Relaxed structures: PtS2 on HgI2

In the stack, the two sheets are strained by up to about 3% to share a cell.

The stack (Hg8I16Pt15S30), relaxed in r2SCAN+rVV10:
69
Lattice="12.5232 0 0 0.2482 12.5207 0 0 0 23.6125" pbc="T T F"
I 4.729 1.564 7.018
I 10.987 1.566 7.018
I 1.658 4.696 7.019
I 7.919 4.695 7.019
I 4.853 7.823 7.019
I 11.112 7.827 7.019
I 1.784 10.953 7.018
I 8.047 10.954 7.019
Hg 6.264 0.001 8.813
Hg 3.196 3.133 8.812
Hg 9.452 3.129 8.814
Hg 0.125 6.262 8.813
Hg 6.385 6.259 8.814
Hg 3.316 9.388 8.813
Hg 9.579 9.391 8.815
Hg 12.769 12.518 8.81
I 1.594 1.564 10.541
I 7.858 1.566 10.567
I 4.787 4.692 10.568
I 11.045 4.7 10.555
I 1.723 7.826 10.567
I 7.983 7.823 10.565
I 4.918 10.948 10.551
I 11.18 10.96 10.566
S 10.908 0.738 14.086
S 1.741 1.574 14.113
S 5.092 2.402 14.084
S 8.454 3.244 14.089
S 11.813 4.074 14.103
S 2.636 4.907 14.084
S 6.001 5.748 14.091
S 9.354 6.579 14.09
S 0.178 7.409 14.088
S 3.546 8.25 14.089
S 6.894 9.089 14.093
S 10.247 9.911 14.09
S 1.088 10.753 14.085
S 4.439 11.595 14.106
S 7.794 12.416 14.087
Pt 0.31 0.169 15.369
Pt 3.667 1.008 15.378
Pt 7.022 1.838 15.359
Pt 10.379 2.674 15.368
Pt 1.212 3.512 15.377
Pt 4.567 4.343 15.358
Pt 7.925 5.179 15.367
Pt 11.278 6.014 15.37
Pt 2.111 6.847 15.359
Pt 5.469 7.684 15.367
Pt 8.822 8.517 15.367
Pt 12.179 9.35 15.36
Pt 3.013 10.187 15.368
Pt 6.368 11.023 15.371
Pt 9.724 11.854 15.36
S 5.598 0.442 16.645
S 8.948 1.27 16.636
S 12.305 2.107 16.646
S 3.143 2.95 16.647
S 6.493 3.775 16.635
S 9.85 4.612 16.645
S 0.684 5.453 16.644
S 4.038 6.279 16.635
S 7.395 7.116 16.644
S 10.75 7.954 16.64
S 1.582 8.783 16.636
S 4.94 9.62 16.645
S 8.297 10.456 16.641
S 11.65 11.286 16.636
S 2.484 12.124 16.646
